Relaxed structures from a DFT study of interstitial H near the interface of SiO2 on Si0.75Ge0.25(001) strained to Si

They can include metastable forms and reference structures, such as a clean host or a free molecule. Learned potentials proposed many of the starting structures, and made any amorphous part.

A periodic cell (Ge20H7O69Si113, charge -1), relaxed in r2SCAN:
209
Lattice="10.8886 0 0 0 10.8886 0 0.5327 0.1803 30.2467" pbc="T T T"
O 2.823 8.217 0.169
O 8.365 2.704 0.273
Si 4.437 4.159 0.59
Si 1.662 7.114 0.584
Si 3.951 9.33 0.634
Si 1.286 1.253 0.699
Si 7.457 7.356 0.748
Si 7.265 1.58 0.751
Si 9.472 3.794 0.82
Si 9.148 9.074 0.756
Si 2.84 5.436 1.827
Si 5.598 8.204 1.935
Si 2.84 0.044 1.978
Si 5.689 2.79 2.028
Si 8.334 5.52 1.965
Si 0.107 8.2 1.979
Si 8.301 10.85 2.077
Si 0.073 2.616 2.163
Si 4.233 1.42 3.313
Si 1.529 4.08 3.298
Si 4.214 6.789 3.254
Si 1.479 9.559 3.347
Si 7.007 4.154 3.389
Si 9.71 6.802 3.377
Si 6.868 9.555 3.398
Si 9.629 1.283 3.498
Si 2.893 2.772 4.702
Ge 5.544 5.455 4.735
Si 2.883 8.181 4.654
Si 8.31 8.193 4.706
Ge 5.522 0.031 4.776
Si 8.325 2.76 4.766
Ge 0.159 5.409 4.75
Ge 0.131 10.831 4.836
Ge 1.53 1.407 6.141
Ge 1.545 6.84 6.124
Ge 6.953 6.849 6.14
Si 4.167 9.514 6.134
Ge 6.944 1.417 6.167
Si 4.203 4.09 6.152
Si 9.675 4.064 6.17
Si 9.619 9.486 6.187
Si 5.56 2.766 7.543
Si 8.314 5.438 7.513
Si 2.879 5.456 7.538
Si 5.553 8.205 7.523
Si 11.014 8.161 7.527
Si 2.854 10.886 7.526
Si 8.301 10.895 7.543
Si 0.136 2.734 7.554
Si 4.194 1.393 8.867
Si 9.646 1.38 8.915
Si 1.521 4.08 8.892
Si 6.959 4.095 8.895
Si 4.212 6.843 8.907
Si 9.658 6.801 8.878
Si 1.486 9.525 8.883
Si 6.923 9.546 8.893
Si 8.302 8.173 10.218
Si 2.89 2.751 10.269
Si 8.307 2.758 10.291
Ge 11.009 5.414 10.271
Ge 5.58 5.451 10.288
Si 2.856 8.212 10.275
Ge 5.53 10.922 10.269
Ge 11.003 10.869 10.295
Si 9.601 9.484 11.646
Ge 1.538 1.385 11.68
Ge 6.895 1.431 11.703
Si 4.223 4.083 11.694
Si 9.66 4.077 11.707
Ge 1.516 6.805 11.676
Ge 6.981 6.845 11.698
Si 4.169 9.581 11.684
Si 10.937 8.114 13.014
Si 5.559 8.251 12.999
Si 8.231 10.839 12.986
Si 11.044 2.732 13.052
Si 2.912 5.443 13.072
Si 8.339 5.445 13.101
Si 2.861 10.919 13.137
Si 5.541 2.8 13.164
Si 9.611 1.303 14.256
Si 1.417 9.447 14.318
Si 1.554 4.071 14.42
Si 4.267 6.901 14.372
Si 6.885 9.546 14.428
Si 6.98 4.152 14.511
Si 9.647 6.811 14.511
Si 4.185 1.44 14.562
Si 10.895 10.765 15.596
Si 8.383 2.668 15.709
Si 2.803 8.174 15.702
Ge 11.089 5.42 15.836
Ge 5.765 5.759 15.845
Si 8.268 8.237 15.81
Ge 5.585 10.941 15.9
Si 3.019 2.983 15.959
O 1.068 0.896 16.321
Si 10.084 3.618 17.007
Si 4.203 4.619 17.086
Si 1.811 6.597 17.136
Si 3.952 9.645 17.078
Si 9.417 9.771 17.106
Si 7.301 1.183 17.157
Si 0.813 1.999 17.483
O 2.318 2.628 17.461
Ge 6.922 7.212 17.499
O 3.024 5.624 17.655
O 8.369 10.925 17.655
H 3.02 10.575 17.772
O 5.018 3.998 18.348
H 9.645 3.994 18.362
O 9.998 8.993 18.429
O 6.809 2.042 18.453
O 1.106 7.246 18.451
Si 5.322 8.608 18.603
O 11.218 1.192 18.801
Si 6.33 3.445 19.107
O 7.553 4.517 19.118
O 9.588 6.445 19.171
Si 10.631 7.699 19.188
Si 8.003 6.071 19.37
O 5.931 9.895 19.442
O 4.7 7.589 19.731
Si 10.944 1.228 20.4
O 5.876 3.177 20.612
O 11.023 8.147 20.686
O 9.354 1.194 20.764
O 0.726 2.594 20.902
O 7.721 6.399 20.938
Si 5.634 10.456 20.945
O 4.674 0.86 20.995
O 0.706 10.763 21.028
O 3.299 3.027 21.269
Si 4.513 7.726 21.345
Si 4.759 2.404 21.485
O 1.59 4.98 21.638
O 7.042 10.907 21.563
O 3 7.296 21.703
O 4.874 9.262 21.743
Si 10.915 9.43 21.675
Si 1.809 3.366 21.817
Si 8.589 0.272 21.882
O 9.336 9.725 21.893
O 5.49 6.745 22.148
Si 6.999 6.234 22.397
Si 2.334 6.089 22.559
O 6.969 4.687 22.879
O 5.3 2.566 22.998
O 0.727 9.128 23.084
O 8.708 0.978 23.314
O 1.549 2.826 23.309
O 3.497 5.274 23.333
O 7.677 7.166 23.519
O 1.366 6.684 23.685
Si 6.238 3.598 23.844
H 1.91 3.282 24.079
Si 0.632 8.003 24.254
O 10.017 7.589 24.546
O 7.319 2.737 24.663
Si 8.073 1.31 24.764
O 5.302 4.361 24.911
Si 3.895 5.137 24.892
Si 8.478 7.349 24.938
O 6.994 0.151 25.167
O 2.687 4.248 25.525
O 4.059 6.594 25.552
O 1.343 8.559 25.577
O 8.045 8.723 25.701
O 9.305 1.428 25.792
H 10.14 4.926 25.942
O 8.216 6.096 25.878
O 5.472 8.843 25.92
Si 6.843 9.71 26.099
H 2.809 10.553 26.082
O 0.717 2.692 26.444
Si 4.615 7.656 26.649
Si 2.171 9.383 26.697
Si 1.968 3.624 26.847
Si 10.114 2.227 26.958
Si 9.096 5.15 27.02
O 3.318 8.388 27.302
O 9.262 3.478 27.476
O 3.088 2.697 27.564
O 5.293 4.185 27.639
O 6.891 10.252 27.634
O 5.506 6.836 27.725
O 1.594 4.855 27.808
O 1.166 9.89 27.862
O 5.314 1.486 27.994
O 10.106 6.101 28.016
O 10.382 1.097 28.112
O 7.707 5.249 28.064
Si 4.539 2.886 28.236
Si 6.156 5.432 28.279
Si 6.131 0.288 28.716
Si 0.53 5.601 28.775
Si 11.049 10.707 28.825
O 9.932 9.685 29.425
O 1.377 6.789 29.509
H 7.727 7.296 29.559
O 5.11 10.231 29.555
O 7.211 0.978 29.696
O 4.382 3.178 29.832
H 2.342 2.333 29.918
O 10.989 4.508 29.899
O 5.815 5.387 29.902
O 0.941 0.288 30.169

A periodic cell (Ge20H7O69Si113, charge -1), relaxed in r2SCAN:
209
Lattice="10.8886 0 0 0 10.8886 0 0.5327 0.1803 30.2467" pbc="T T T"
O 2.796 8.178 0.149
O 8.336 2.689 0.264
Si 1.626 7.066 0.535
Si 4.393 4.12 0.636
Si 3.919 9.296 0.621
Si 1.274 1.235 0.704
Si 7.257 1.554 0.776
Si 9.452 3.767 0.836
Si 7.438 7.357 0.778
Si 9.13 9.068 0.783
Si 2.789 5.406 1.833
Si 5.566 8.189 1.945
Si 2.824 0.017 1.976
Si 5.676 2.762 2.049
Si 8.312 5.5 1.969
Si 0.096 8.165 1.961
Si 8.29 10.836 2.112
Si 0.043 2.577 2.177
Si 4.215 1.39 3.321
Si 1.495 4.051 3.309
Si 4.185 6.76 3.252
Si 1.465 9.527 3.339
Si 6.993 4.135 3.399
Si 9.694 6.781 3.374
Si 6.84 9.538 3.41
Si 9.616 1.258 3.53
Si 2.875 2.751 4.704
Ge 5.525 5.436 4.737
Si 2.868 8.159 4.655
Si 8.294 8.174 4.704
Si 8.312 2.745 4.781
Ge 0.137 5.392 4.757
Ge 0.126 10.798 4.843
Ge 5.505 10.902 4.792
Ge 1.519 1.385 6.145
Ge 1.531 6.821 6.126
Ge 6.939 6.83 6.139
Si 4.151 9.492 6.14
Ge 6.929 1.402 6.176
Si 9.66 4.05 6.181
Si 4.187 4.07 6.154
Si 9.605 9.463 6.191
Si 5.548 2.754 7.548
Si 2.868 5.441 7.539
Si 8.302 5.425 7.518
Si 11.003 8.144 7.53
Si 5.545 8.189 7.525
Si 2.844 10.869 7.531
Si 8.293 10.88 7.545
Si 11.016 2.718 7.555
Si 4.185 1.379 8.87
Si 9.638 1.367 8.915
Si 1.513 4.065 8.892
Si 6.949 4.082 8.899
Si 4.205 6.828 8.907
Si 9.65 6.787 8.881
Si 1.476 9.511 8.885
Si 6.917 9.532 8.893
Si 8.299 8.163 10.219
Si 2.885 2.74 10.269
Si 8.302 2.747 10.291
Ge 5.576 5.441 10.29
Ge 11.006 5.403 10.271
Si 2.853 8.202 10.273
Ge 5.527 10.912 10.268
Ge 10.998 10.861 10.294
Si 9.598 9.478 11.645
Ge 1.536 1.374 11.678
Ge 6.892 1.42 11.703
Si 4.221 4.072 11.692
Si 9.658 4.067 11.704
Ge 1.516 6.797 11.673
Ge 6.979 6.837 11.696
Si 4.168 9.571 11.682
Si 11.045 2.725 13.046
Si 10.944 8.116 13.007
Si 5.563 8.247 12.998
Si 8.226 10.829 12.986
Si 2.919 5.442 13.067
Si 8.34 5.44 13.096
Si 2.865 10.912 13.135
Si 5.539 2.791 13.163
Si 9.609 1.298 14.245
Si 1.429 9.441 14.32
Si 1.563 4.066 14.403
Si 4.278 6.898 14.374
Si 6.882 9.54 14.434
Si 6.978 4.149 14.503
Si 9.65 6.818 14.494
Si 4.188 1.429 14.565
Si 10.903 10.768 15.583
Si 8.38 2.667 15.693
Si 2.824 8.176 15.706
Ge 11.103 5.436 15.8
Ge 5.784 5.763 15.849
Si 8.276 8.233 15.807
Si 3.031 2.988 15.947
Ge 5.586 10.933 15.915
O 1.073 0.914 16.29
Si 10.079 3.653 16.96
Si 4.222 4.616 17.08
Si 1.828 6.587 17.114
Si 3.971 9.625 17.116
Si 9.428 9.774 17.092
Si 7.311 1.184 17.154
Si 0.8 2.039 17.428
O 2.314 2.645 17.444
Ge 6.953 7.204 17.519
O 3.037 5.615 17.646
O 8.377 10.921 17.646
H 3.027 10.553 17.799
O 5.043 3.995 18.34
H 9.652 4.024 18.32
O 1.111 7.228 18.423
O 10.009 8.988 18.408
O 6.834 2.043 18.456
Si 5.368 8.6 18.643
O 11.143 1.262 18.735
Si 6.349 3.443 19.111
O 7.575 4.513 19.142
O 9.607 6.459 19.224
Si 10.656 7.707 19.175
Si 8.026 6.064 19.414
O 5.976 9.898 19.466
O 4.803 7.572 19.796
Si 10.923 1.319 20.337
O 5.876 3.168 20.61
O 11.115 8.205 20.638
O 9.352 1.263 20.767
O 0.692 2.701 20.816
O 0.744 10.866 20.915
O 4.687 0.852 20.988
O 7.745 6.356 20.991
Si 5.681 10.471 20.966
O 3.269 3.038 21.153
Si 4.717 2.41 21.442
Si 4.596 7.731 21.408
O 1.611 5.046 21.597
Si 11.011 9.521 21.58
O 7.082 10.942 21.592
Si 1.803 3.426 21.736
O 3.068 7.333 21.737
O 4.956 9.271 21.787
O 9.423 9.766 21.818
Si 8.642 0.294 21.879
O 5.554 6.756 22.252
Si 7.047 6.17 22.462
Si 2.326 6.146 22.553
O 6.972 4.607 22.892
O 0.929 9.28 22.946
O 5.155 2.608 22.978
O 1.545 2.865 23.222
O 8.81 0.932 23.34
O 3.449 5.307 23.357
O 1.295 6.779 23.613
O 7.776 7.016 23.62
Si 6.183 3.537 23.835
H 1.947 3.269 24
Si 0.699 8.195 24.13
O 10.015 8.068 24.34
O 7.172 2.53 24.586
Si 8.101 1.23 24.764
O 5.301 4.363 24.907
Si 3.891 5.136 24.897
Si 8.706 7.34 24.933
O 7.171 10.842 25.176
O 2.704 4.223 25.525
O 1.429 8.685 25.466
O 4.04 6.585 25.578
O 9.096 6.041 25.743
O 9.281 1.52 25.819
O 7.994 8.439 25.902
O 5.456 8.828 25.952
Si 6.891 9.578 26.162
H 2.816 10.66 26.198
H 7.865 4.231 26.278
O 0.83 2.562 26.37
Si 4.559 7.667 26.668
Si 2.162 9.444 26.691
Si 2.026 3.544 26.837
Si 10.217 2.213 26.948
Si 8.837 5.038 27.087
O 3.269 8.414 27.297
O 3.175 2.649 27.541
O 9.648 3.584 27.522
O 5.351 4.186 27.692
O 6.915 10.187 27.672
O 1.588 4.73 27.821
O 5.382 6.859 27.802
O 1.091 9.838 27.836
O 5.401 1.475 28
O 10.086 5.962 27.964
O 10.394 1.08 28.106
O 7.648 5.531 28.18
Si 4.603 2.861 28.25
Si 6.073 5.494 28.367
Si 6.151 0.24 28.735
Si 11.383 5.504 28.746
Si 11.032 10.681 28.831
O 1.362 6.72 29.457
O 9.899 9.695 29.453
O 5.081 10.21 29.544
H 7.704 7.339 29.587
O 7.222 0.904 29.742
O 4.404 3.134 29.844
H 2.33 2.339 29.941
O 11.008 4.481 29.958
O 5.742 5.401 29.976
O 0.968 0.259 30.147

A periodic cell (Ge20H7O69Si113, charge +1), relaxed in r2SCAN:
209
Lattice="10.8886 0 0 0 10.8886 0 0.5327 0.1803 30.2467" pbc="T T T"
O 2.814 8.214 0.132
O 8.341 2.711 0.237
Si 4.447 4.13 0.639
Si 1.664 7.122 0.611
Si 3.935 9.335 0.621
Si 1.298 1.362 0.703
Si 7.268 1.577 0.793
Si 9.44 3.795 0.837
Si 7.469 7.408 0.761
Si 9.171 9.124 0.77
Si 2.827 5.42 1.832
Si 2.812 0.058 1.949
Si 5.586 8.227 1.936
Si 8.329 5.546 1.963
Si 0.116 8.219 1.991
Si 5.704 2.79 2.073
Si 8.311 10.866 2.115
Si 0.043 2.635 2.189
Si 4.211 1.419 3.314
Si 1.51 4.092 3.318
Si 4.214 6.789 3.25
Si 7.018 4.173 3.41
Si 9.705 6.82 3.383
Si 1.483 9.578 3.353
Si 6.856 9.566 3.411
Si 9.624 1.298 3.536
Si 2.88 2.775 4.708
Ge 5.54 5.466 4.744
Si 2.881 8.186 4.651
Si 8.298 8.2 4.713
Ge 5.507 0.04 4.783
Si 8.319 2.774 4.793
Ge 0.148 5.426 4.764
Ge 0.135 10.839 4.852
Ge 1.542 6.852 6.129
Ge 6.949 6.855 6.15
Si 4.161 9.514 6.139
Ge 1.529 1.414 6.156
Ge 6.929 1.425 6.175
Si 4.195 4.093 6.152
Si 9.672 4.075 6.187
Si 9.613 9.491 6.19
Si 5.547 2.771 7.55
Si 8.306 5.442 7.524
Si 2.872 5.459 7.538
Si 5.546 8.207 7.529
Si 11.006 8.166 7.531
Si 2.849 10.885 7.532
Si 8.292 10.898 7.544
Si 11.02 2.738 7.563
Si 4.186 1.393 8.873
Si 9.638 1.38 8.915
Si 1.517 4.083 8.895
Si 6.949 4.095 8.9
Si 4.206 6.841 8.908
Si 9.653 6.803 8.883
Si 1.478 9.527 8.887
Si 6.917 9.547 8.895
Si 8.294 8.172 10.22
Si 2.879 2.748 10.272
Si 8.297 2.754 10.29
Ge 5.57 5.448 10.29
Ge 11.002 5.412 10.271
Si 2.849 8.21 10.272
Ge 5.524 10.92 10.27
Ge 10.991 10.867 10.296
Si 9.591 9.481 11.648
Ge 1.527 1.379 11.68
Ge 6.891 1.422 11.703
Si 4.216 4.075 11.693
Si 9.652 4.07 11.702
Ge 1.511 6.803 11.67
Ge 6.974 6.84 11.696
Si 4.161 9.577 11.68
Si 11.025 2.719 13.049
Si 10.931 8.109 13.006
Si 5.552 8.247 12.994
Si 8.219 10.829 12.992
Si 2.904 5.439 13.063
Si 8.33 5.436 13.094
Si 2.851 10.91 13.133
Si 5.533 2.785 13.159
Si 9.594 1.292 14.266
Si 1.407 9.44 14.314
Si 1.542 4.061 14.397
Si 4.26 6.896 14.361
Si 6.871 9.535 14.434
Si 6.973 4.134 14.5
Si 9.641 6.804 14.496
Si 4.181 1.421 14.557
Si 10.887 10.752 15.598
Si 8.356 2.651 15.719
Si 2.794 8.164 15.691
Ge 11.078 5.409 15.813
Ge 5.761 5.742 15.822
Si 8.267 8.223 15.804
Si 3.019 2.982 15.922
Ge 5.57 10.923 15.916
O 1.068 0.884 16.311
Si 10.065 3.619 16.988
Si 4.195 4.611 17.055
Si 1.805 6.575 17.104
Si 3.945 9.608 17.093
Si 9.404 9.756 17.109
Si 7.282 1.164 17.18
Si 0.817 2.02 17.436
O 2.321 2.639 17.432
Ge 6.932 7.164 17.483
O 3.021 5.612 17.64
O 8.359 10.908 17.675
H 3.023 10.52 17.828
O 4.999 3.975 18.322
H 9.636 3.978 18.354
O 1.093 7.213 18.425
O 9.972 8.965 18.443
O 6.779 1.997 18.502
Si 5.329 8.537 18.589
O 0.368 1.236 18.785
Si 6.269 3.404 19.121
O 7.504 4.464 19.21
O 9.577 6.393 19.173
Si 10.616 7.65 19.153
Si 7.991 6.02 19.367
O 5.923 9.821 19.463
O 4.747 7.498 19.739
Si 10.902 1.188 20.342
O 9.293 1.085 20.633
O 5.714 3.138 20.61
O 11.03 8.079 20.664
O 4.64 0.76 21.043
O 0.573 2.532 21.023
O 7.753 6.367 20.962
Si 5.603 10.36 20.954
O 0.678 10.73 20.967
Si 4.539 7.623 21.339
Si 4.68 2.306 21.514
O 3.17 2.843 21.461
Si 10.93 9.382 21.604
O 7.007 10.818 21.611
O 1.546 4.897 21.692
O 3.018 7.195 21.688
Si 8.572 0.174 21.761
O 4.88 9.156 21.772
Si 1.682 3.283 21.907
O 9.346 9.655 21.88
O 5.504 6.64 22.183
Si 7.017 6.125 22.382
Si 2.329 6.022 22.553
O 7.027 4.556 22.843
O 5.286 2.481 23.02
O 0.789 9.13 23.009
O 8.755 0.966 23.185
O 3.486 5.201 23.34
O 1.322 2.847 23.444
O 7.673 6.981 23.6
O 1.375 6.659 23.685
Si 6.239 3.523 23.809
H 1.857 3.249 24.14
Si 0.676 8.024 24.178
O 10.027 7.691 24.452
Si 8.093 1.227 24.604
H 10.305 1.734 24.691
O 7.28 2.596 24.677
O 5.383 4.37 24.884
Si 3.971 5.15 24.869
Si 8.584 7.202 24.914
O 7.378 10.847 25.256
O 9.639 1.628 25.404
O 4.131 6.626 25.491
O 1.342 8.592 25.519
O 2.804 4.272 25.591
O 8.701 5.79 25.72
O 8.017 8.364 25.909
O 5.508 8.886 25.948
H 2.814 10.589 26.016
Si 6.967 9.554 26.209
O 0.844 2.768 26.48
Si 4.602 7.695 26.618
Si 2.158 9.43 26.633
Si 10.252 2.319 26.903
Si 2.157 3.638 26.92
O 9.303 3.58 27.153
Si 8.982 5.201 27.2
O 3.291 8.418 27.239
O 3.213 2.629 27.582
O 5.367 4.172 27.637
O 5.457 6.856 27.718
O 7 10.171 27.7
O 10.261 5.982 27.826
O 1.115 9.971 27.75
O 10.229 1.085 27.909
O 5.469 1.454 27.934
O 1.748 4.823 27.913
O 7.657 5.391 28.084
Si 4.676 2.828 28.249
Si 6.063 5.478 28.333
Si 6.194 0.237 28.745
Si 0.608 5.555 28.803
Si 11.03 10.782 28.753
O 9.967 9.776 29.43
O 1.333 6.791 29.533
O 5.1 10.217 29.514
H 7.736 7.371 29.565
O 7.243 0.937 29.735
O 4.534 3.111 29.83
O 10.886 4.459 29.808
O 0.966 0.575 29.936
O 5.778 5.408 29.927
H 2.435 2.556 30.079

A periodic cell (Ge20H7O69Si113, charge +1), relaxed in r2SCAN:
209
Lattice="10.8886 0 0 0 10.8886 0 0.5327 0.1803 30.2467" pbc="T T T"
O 2.81 8.206 0.134
O 8.321 2.713 0.238
Si 4.412 4.116 0.648
Si 1.654 7.116 0.602
Si 3.934 9.325 0.62
Si 1.291 1.306 0.708
Si 7.253 1.57 0.779
Si 9.432 3.787 0.831
Si 7.456 7.393 0.761
Si 9.148 9.113 0.755
Si 2.813 5.422 1.839
Si 5.579 8.216 1.937
Si 2.828 0.051 1.96
Si 8.322 5.535 1.964
Si 0.099 8.215 1.975
Si 5.684 2.773 2.064
Si 8.297 10.857 2.103
Si 0.045 2.624 2.17
Si 4.212 1.408 3.327
Si 1.501 4.082 3.315
Si 4.204 6.785 3.253
Si 1.474 9.568 3.343
Si 7.003 4.162 3.399
Si 9.7 6.814 3.377
Si 6.85 9.56 3.408
Si 9.617 1.291 3.519
Si 2.871 8.181 4.65
Si 2.873 2.769 4.708
Ge 5.533 5.457 4.741
Si 8.294 8.195 4.708
Ge 5.507 0.03 4.79
Si 8.312 2.766 4.78
Ge 0.14 5.42 4.76
Ge 0.127 10.833 4.84
Ge 1.536 6.845 6.127
Ge 6.943 6.848 6.144
Si 4.153 9.507 6.139
Ge 1.52 1.406 6.151
Ge 6.93 1.419 6.174
Si 4.189 4.087 6.152
Si 9.662 4.068 6.179
Si 9.609 9.487 6.186
Si 5.545 2.766 7.547
Si 8.301 5.437 7.519
Si 2.868 5.455 7.537
Si 5.541 8.2 7.525
Si 11.001 8.162 7.528
Si 2.842 10.88 7.529
Si 8.291 10.894 7.543
Si 11.013 2.733 7.557
Si 4.182 1.387 8.869
Si 9.636 1.377 8.915
Si 1.512 4.077 8.891
Si 6.946 4.091 8.898
Si 4.202 6.837 8.908
Si 9.649 6.798 8.878
Si 1.474 9.523 8.886
Si 6.913 9.542 8.89
Si 8.29 8.168 10.215
Si 2.877 2.745 10.268
Si 8.296 2.753 10.289
Ge 5.568 5.444 10.29
Ge 10.999 5.409 10.267
Si 2.846 8.207 10.271
Ge 5.52 10.915 10.266
Ge 10.991 10.866 10.296
Si 9.589 9.477 11.642
Ge 1.527 1.38 11.68
Ge 6.887 1.42 11.696
Si 4.213 4.072 11.692
Si 9.652 4.07 11.703
Ge 1.509 6.797 11.668
Ge 6.972 6.838 11.695
Si 4.16 9.574 11.68
Si 10.929 8.104 13
Si 5.55 8.241 12.995
Si 8.218 10.829 12.982
Si 11.033 2.726 13.052
Si 2.903 5.435 13.065
Si 8.33 5.437 13.095
Si 2.851 10.91 13.132
Si 5.532 2.783 13.155
Si 9.598 1.293 14.251
Si 1.407 9.434 14.305
Si 1.547 4.067 14.414
Si 4.258 6.889 14.367
Si 6.872 9.536 14.425
Si 6.973 4.132 14.496
Si 9.645 6.802 14.499
Si 4.179 1.426 14.557
Si 10.891 10.755 15.581
Si 8.365 2.653 15.705
Si 2.786 8.158 15.69
Ge 11.082 5.417 15.834
Ge 5.759 5.731 15.83
Si 8.273 8.232 15.794
Si 3.024 2.982 15.941
Ge 5.57 10.922 15.905
O 1.078 0.89 16.285
Si 10.071 3.611 16.988
Si 4.197 4.612 17.087
Si 1.806 6.588 17.135
Si 3.94 9.61 17.076
Si 9.411 9.769 17.097
Si 7.287 1.166 17.155
Si 0.817 2.004 17.429
O 2.321 2.625 17.446
Ge 6.937 7.172 17.467
O 3.022 5.619 17.663
O 8.363 10.915 17.664
H 3.025 10.519 17.822
O 4.999 3.99 18.369
H 9.646 3.961 18.358
O 9.983 8.985 18.43
O 6.788 2.012 18.47
O 1.113 7.244 18.463
Si 5.325 8.535 18.564
O 0.35 1.191 18.757
Si 6.308 3.417 19.107
O 7.536 4.482 19.171
O 9.596 6.419 19.166
Si 10.623 7.687 19.167
Si 8.013 6.039 19.343
O 5.926 9.828 19.416
O 4.75 7.51 19.732
Si 10.964 1.217 20.335
O 5.837 3.127 20.625
O 9.367 1.179 20.696
O 10.974 8.141 20.688
O 0.725 2.571 20.902
O 7.774 6.362 20.947
Si 5.652 10.37 20.911
O 4.676 0.765 21.018
O 0.725 10.759 20.977
Si 4.565 7.651 21.333
O 3.296 2.928 21.426
Si 4.762 2.303 21.484
O 7.066 10.845 21.509
O 1.619 4.942 21.634
Si 10.95 9.44 21.645
O 3.044 7.257 21.714
Si 8.595 0.283 21.799
Si 1.781 3.327 21.844
O 4.955 9.171 21.759
O 9.398 9.79 22.008
O 5.521 6.644 22.165
Si 7.04 6.161 22.367
Si 2.349 6.06 22.542
O 7.044 4.588 22.874
O 5.388 2.432 23.013
O 0.831 9.136 23.025
O 8.585 1.133 23.197
O 1.419 2.858 23.349
O 3.505 5.242 23.344
O 7.697 7.011 23.578
O 1.37 6.66 23.674
Si 6.184 3.585 23.774
H 1.867 3.272 24.095
Si 0.691 8.03 24.19
O 10.039 7.705 24.474
Si 8.159 1.14 24.717
O 7.262 2.665 24.825
O 5.34 4.359 24.89
Si 3.91 5.147 24.891
Si 8.584 7.232 24.913
O 7.198 10.818 25.142
O 1.36 8.574 25.537
H 7.507 3.155 25.635
O 2.748 4.239 25.558
O 4.074 6.594 25.557
O 9.389 1.435 25.687
O 8.659 5.812 25.719
O 7.988 8.399 25.88
O 5.455 8.842 25.961
H 2.819 10.581 26.053
Si 6.896 9.556 26.17
O 0.754 2.765 26.441
Si 4.553 7.677 26.671
Si 2.139 9.433 26.665
Si 10.167 2.25 26.872
Si 2.071 3.6 26.884
O 9.228 3.58 27.083
Si 8.969 5.204 27.196
O 3.257 8.413 27.296
O 3.166 2.624 27.545
O 5.355 4.155 27.638
O 6.961 10.211 27.645
O 10.246 5.982 27.818
O 5.422 6.843 27.761
O 1.08 9.985 27.757
O 5.42 1.465 27.943
O 1.717 4.805 27.881
O 10.314 1.193 28.078
O 7.634 5.391 28.072
Si 4.608 2.831 28.248
Si 6.046 5.463 28.351
Si 6.169 0.244 28.73
Si 0.599 5.544 28.789
Si 11.018 10.783 28.799
O 9.918 9.765 29.413
O 1.339 6.774 29.517
O 5.101 10.203 29.508
H 7.711 7.352 29.567
O 7.229 0.945 29.709
O 4.445 3.133 29.823
O 10.866 4.462 29.799
O 5.777 5.374 29.942
H 2.357 2.444 29.979
O 0.971 0.395 30.069
